Relaxed surfaces of Li3YNi8 (R3m)

Miller indices refer to the conventional cell with roughly a = 4.8 Å, c = 23.6 Å. A slab's termination, or an adsorbate's site, needn't be the most stable one. Unless it was free, the lattice is the bulk crystal's, which may come from another functional.

A (0001) slab (12 Li, 32 Ni and 4 Y atoms), relaxed in RPBE with the first 25 atoms held:
48
Lattice="4.8649 0 0 0 8.4262 0 0 0 31.2411" pbc="T T F"
Ni 2.432 7.028 6.498
Li 2.432 1.377 7.096
Li 0 5.654 7.069
Ni 2.432 5.583 8.339
Ni 0 1.427 8.398
Ni 1.209 3.498 8.389
Ni 3.656 3.498 8.389
Ni 1.201 7.743 8.35
Ni 3.664 7.743 8.35
Li 2.432 1.407 9.712
Li 0 5.617 9.707
Ni 0 0 10.361
Ni 2.432 4.213 10.361
Y 0 2.809 10.871
Y 2.432 7.022 10.871
Ni 1.212 0.7 12.422
Ni 3.653 0.7 12.422
Ni 2.432 2.814 12.422
Ni 1.221 4.913 12.422
Ni 3.644 4.913 12.422
Ni 0 7.027 12.422
Li 0 2.809 13.993
Li 2.432 7.022 13.993
Ni 2.432 1.404 14.371
Ni 0 5.617 14.371
Li 2.432 4.216 14.833
Li 0 8.422 14.835
Ni 1.209 2.109 16.315
Ni 3.656 2.109 16.315
Ni 0 4.207 16.318
Ni 1.221 6.322 16.319
Ni 3.644 6.322 16.319
Ni 2.432 8.417 16.316
Li 2.432 4.213 17.589
Li 0 8.425 17.595
Ni 0 2.817 18.339
Ni 2.432 7.013 18.34
Y 2.432 1.405 18.819
Y 0 5.616 18.829
Ni 0 1.382 20.343
Ni 1.207 3.491 20.411
Ni 3.658 3.491 20.411
Ni 2.432 5.645 20.427
Ni 1.21 7.739 20.356
Ni 3.655 7.739 20.356
Li 2.432 1.445 21.836
Li 0 5.556 21.875
Ni 2.432 4.203 22.284

A (0001) slab with F added as an adsorbate (1 F, 24 Li, 64 Ni and 8 Y atoms), relaxed in RPBE with the first 50 atoms held:
97
Lattice="4.8649 8.4262 0 -4.8649 8.4262 0 0 0 31.2411" pbc="T T F"
Ni -2.432 12.631 6.468
Ni 2.432 12.631 6.468
Li 0 5.558 6.874
Li -2.432 9.874 6.909
Li 2.432 9.874 6.909
Li 0 13.984 6.874
Ni -1.206 3.492 8.338
Ni 1.206 3.492 8.338
Ni -2.432 5.646 8.324
Ni 2.432 5.646 8.324
Ni -1.206 11.918 8.338
Ni 1.206 11.918 8.338
Ni 0 1.382 8.399
Ni -3.655 7.739 8.388
Ni -1.21 7.739 8.388
Ni 1.21 7.739 8.388
Ni 3.655 7.739 8.388
Ni 0 9.808 8.399
Y 0 5.616 9.919
Y -2.432 9.832 9.923
Y 2.432 9.832 9.923
Y 0 14.042 9.919
Ni 0 2.809 10.41
Ni -2.432 7.022 10.41
Ni 2.432 7.022 10.41
Ni 0 11.235 10.41
Li 0 0 11.157
Li -2.432 4.213 11.157
Li 2.432 4.213 11.157
Li 0 8.426 11.157
Ni -1.21 2.11 12.425
Ni 1.21 2.11 12.425
Ni 0 4.206 12.425
Ni -3.643 6.323 12.425
Ni -1.222 6.323 12.425
Ni 1.222 6.323 12.425
Ni 3.643 6.323 12.425
Ni -2.432 8.419 12.425
Ni 2.432 8.419 12.425
Ni -1.21 10.536 12.425
Ni 1.21 10.536 12.425
Ni 0 12.632 12.425
Li 0 0 13.909
Li -2.432 4.213 13.909
Li 2.432 4.213 13.909
Li 0 8.426 13.909
Ni 0 5.617 14.371
Ni -2.432 9.831 14.371
Ni 2.432 9.831 14.371
Ni 0 14.044 14.371
Li 0.001 2.816 14.754
Li -2.432 7.017 14.754
Li 2.432 7.015 14.756
Li -0.001 11.242 14.754
Ni -1.218 4.914 16.33
Ni 1.217 4.913 16.336
Ni -0.001 7.024 16.323
Ni -3.652 9.128 16.314
Ni -1.213 9.128 16.314
Ni 1.212 9.125 16.312
Ni 3.653 9.125 16.312
Ni -2.432 11.24 16.318
Ni 2.432 11.239 16.32
Ni -1.217 13.339 16.336
Ni 1.218 13.34 16.33
Ni 0.001 15.45 16.323
Y -0.013 2.804 17.877
Y -2.432 7.02 17.88
Y 2.432 7.027 17.885
Y 0.013 11.23 17.877
Ni -2.432 4.222 18.398
Ni -4.854 8.422 18.365
Ni -0.01 8.422 18.365
Ni -2.432 12.633 18.395
Li -2.432 9.841 19.037
Li 0.002 5.615 19.058
Li -0.002 14.042 19.058
Li 2.432 9.838 19.206
Ni 0.006 1.432 20.345
Ni 1.192 7.742 20.349
Ni 3.673 7.742 20.349
Ni -0.006 9.858 20.345
Ni -1.206 3.507 20.381
Ni 1.211 3.518 20.374
Ni -2.432 5.592 20.423
Ni -3.66 7.751 20.39
Ni -1.205 7.751 20.39
Ni -1.211 11.944 20.374
Ni 1.206 11.933 20.381
Ni 2.432 5.605 20.455
Li 0.029 5.694 21.723
Li -2.432 9.814 21.677
Li -0.029 14.12 21.723
Li 2.432 9.81 22.14
Ni 2.432 7.202 22.232
Ni -2.432 7.05 22.251
F 2.432 8.594 23.503

A (0001) slab with F added as an adsorbate (1 F, 24 Li, 64 Ni and 8 Y atoms), relaxed in RPBE with the first 50 atoms held:
97
Lattice="4.8649 8.4262 0 -4.8649 8.4262 0 0 0 31.2411" pbc="T T F"
Ni -2.432 7.028 6.498
Ni 2.432 7.028 6.498
Li 0 5.654 7.069
Li -2.432 9.803 7.096
Li 2.432 9.803 7.096
Li 0 14.08 7.069
Ni -2.432 5.583 8.339
Ni 2.432 5.583 8.339
Ni 0 1.427 8.398
Ni -1.209 3.498 8.389
Ni 1.209 3.498 8.389
Ni -3.664 7.743 8.35
Ni -1.201 7.743 8.35
Ni 1.201 7.743 8.35
Ni 3.664 7.743 8.35
Ni 0 9.853 8.398
Ni -1.209 11.925 8.389
Ni 1.209 11.925 8.389
Li 0 5.617 9.707
Li -2.432 9.833 9.712
Li 2.432 9.833 9.712
Li 0 14.043 9.707
Ni 0 0 10.361
Ni -2.432 4.213 10.361
Ni 2.432 4.213 10.361
Ni 0 8.426 10.361
Y 0 2.809 10.871
Y -2.432 7.022 10.871
Y 2.432 7.022 10.871
Y 0 11.235 10.871
Ni -1.221 4.913 12.422
Ni 1.221 4.913 12.422
Ni 0 7.027 12.422
Ni -3.653 9.126 12.422
Ni -1.212 9.126 12.422
Ni 1.212 9.126 12.422
Ni 3.653 9.126 12.422
Ni -2.432 11.24 12.422
Ni 2.432 11.24 12.422
Ni -1.221 13.339 12.422
Ni 1.221 13.339 12.422
Ni 0 15.453 12.422
Li 0 2.809 13.993
Li -2.432 7.022 13.993
Li 2.432 7.022 13.993
Li 0 11.235 13.993
Ni 0 5.617 14.371
Ni -2.432 9.831 14.371
Ni 2.432 9.831 14.371
Ni 0 14.044 14.371
Li -2.432 4.218 14.835
Li 2.432 4.217 14.836
Li -0.001 8.42 14.835
Li 0.001 16.847 14.835
Ni -1.209 2.108 16.307
Ni 1.212 2.107 16.321
Ni 0 4.211 16.32
Ni -3.646 6.325 16.327
Ni -1.219 6.325 16.327
Ni 1.22 6.323 16.328
Ni 3.645 6.323 16.328
Ni -2.432 8.421 16.328
Ni 2.432 8.418 16.31
Ni -1.212 10.533 16.321
Ni 1.209 10.534 16.307
Ni 0 12.637 16.32
Li -2.432 4.22 17.609
Li -4.86 8.431 17.61
Li -0.005 8.431 17.61
Li -2.432 12.63 17.609
Ni -0.01 2.817 18.322
Ni 0.01 11.243 18.322
Ni -2.432 7.017 18.354
Ni 2.432 7.03 18.351
Y 0.009 5.627 18.844
Y 2.432 9.833 18.823
Y -0.009 14.053 18.844
Y -2.432 9.825 18.872
Ni -0.008 1.391 20.342
Ni 1.2 3.517 20.333
Ni 0.008 9.817 20.342
Ni -1.2 11.943 20.333
Ni -1.21 3.495 20.4
Ni -2.432 5.648 20.434
Ni -3.66 7.736 20.379
Ni -1.205 7.736 20.379
Ni 1.212 7.737 20.371
Ni 3.653 7.737 20.371
Ni 1.21 11.921 20.4
Ni 2.432 5.651 20.499
Li 0.047 5.507 21.91
Li 2.432 9.87 21.859
Li -0.047 13.933 21.91
Li -2.432 9.831 22.226
Ni -2.432 12.438 22.243
Ni 2.432 12.625 22.277
F -2.432 11.075 23.55

A (0001) slab (24 Li, 64 Ni and 8 Y atoms), relaxed in RPBE with the first 50 atoms held:
96
Lattice="4.8649 8.4262 0 -4.8649 8.4262 0 0 0 31.2411" pbc="T T F"
Ni -2.432 7.028 6.498
Ni 2.432 7.028 6.498
Li 0 5.654 7.069
Li -2.432 9.803 7.096
Li 2.432 9.803 7.096
Li 0 14.08 7.069
Ni -2.432 5.583 8.339
Ni 2.432 5.583 8.339
Ni 0 1.427 8.398
Ni -1.209 3.498 8.389
Ni 1.209 3.498 8.389
Ni -3.664 7.743 8.35
Ni -1.201 7.743 8.35
Ni 1.201 7.743 8.35
Ni 3.664 7.743 8.35
Ni 0 9.853 8.398
Ni -1.209 11.925 8.389
Ni 1.209 11.925 8.389
Li 0 5.617 9.707
Li -2.432 9.833 9.712
Li 2.432 9.833 9.712
Li 0 14.043 9.707
Ni 0 0 10.361
Ni -2.432 4.213 10.361
Ni 2.432 4.213 10.361
Ni 0 8.426 10.361
Y 0 2.809 10.871
Y -2.432 7.022 10.871
Y 2.432 7.022 10.871
Y 0 11.235 10.871
Ni -1.221 4.913 12.422
Ni 1.221 4.913 12.422
Ni 0 7.027 12.422
Ni -3.653 9.126 12.422
Ni -1.212 9.126 12.422
Ni 1.212 9.126 12.422
Ni 3.653 9.126 12.422
Ni -2.432 11.24 12.422
Ni 2.432 11.24 12.422
Ni -1.221 13.339 12.422
Ni 1.221 13.339 12.422
Ni 0 15.453 12.422
Li 0 2.809 13.993
Li -2.432 7.022 13.993
Li 2.432 7.022 13.993
Li 0 11.235 13.993
Ni 0 5.617 14.371
Ni -2.432 9.831 14.371
Ni 2.432 9.831 14.371
Ni 0 14.044 14.371
Li -2.432 4.218 14.833
Li 2.432 4.218 14.833
Li 0 8.42 14.834
Li 0 16.847 14.834
Ni -1.208 2.108 16.316
Ni 1.208 2.108 16.316
Ni 0 4.209 16.322
Ni -3.645 6.322 16.323
Ni -1.22 6.322 16.323
Ni 1.22 6.322 16.323
Ni 3.645 6.322 16.323
Ni -2.432 8.417 16.317
Ni 2.432 8.417 16.317
Ni -1.208 10.534 16.316
Ni 1.208 10.535 16.316
Ni 0 12.635 16.322
Li -2.432 4.215 17.599
Li 2.432 4.215 17.599
Li 0 8.423 17.606
Li 0 16.85 17.606
Ni 0 2.816 18.343
Ni -2.432 7.014 18.347
Ni 2.432 7.013 18.347
Ni 0 11.242 18.343
Y 0 5.615 18.835
Y -2.432 9.832 18.823
Y 2.432 9.831 18.823
Y 0 14.042 18.835
Ni 0 1.383 20.349
Ni 0 9.809 20.349
Ni -1.207 3.491 20.415
Ni 1.207 3.491 20.416
Ni -2.432 5.646 20.434
Ni 2.432 5.645 20.433
Ni -3.655 7.74 20.364
Ni -1.21 7.74 20.364
Ni 1.21 7.74 20.364
Ni 3.655 7.74 20.364
Ni -1.207 11.917 20.416
Ni 1.207 11.918 20.415
Li -2.432 9.875 21.845
Li 2.432 9.874 21.845
Li 0 5.553 21.885
Li 0 13.979 21.885
Ni -2.432 12.628 22.289
Ni 2.432 12.629 22.289
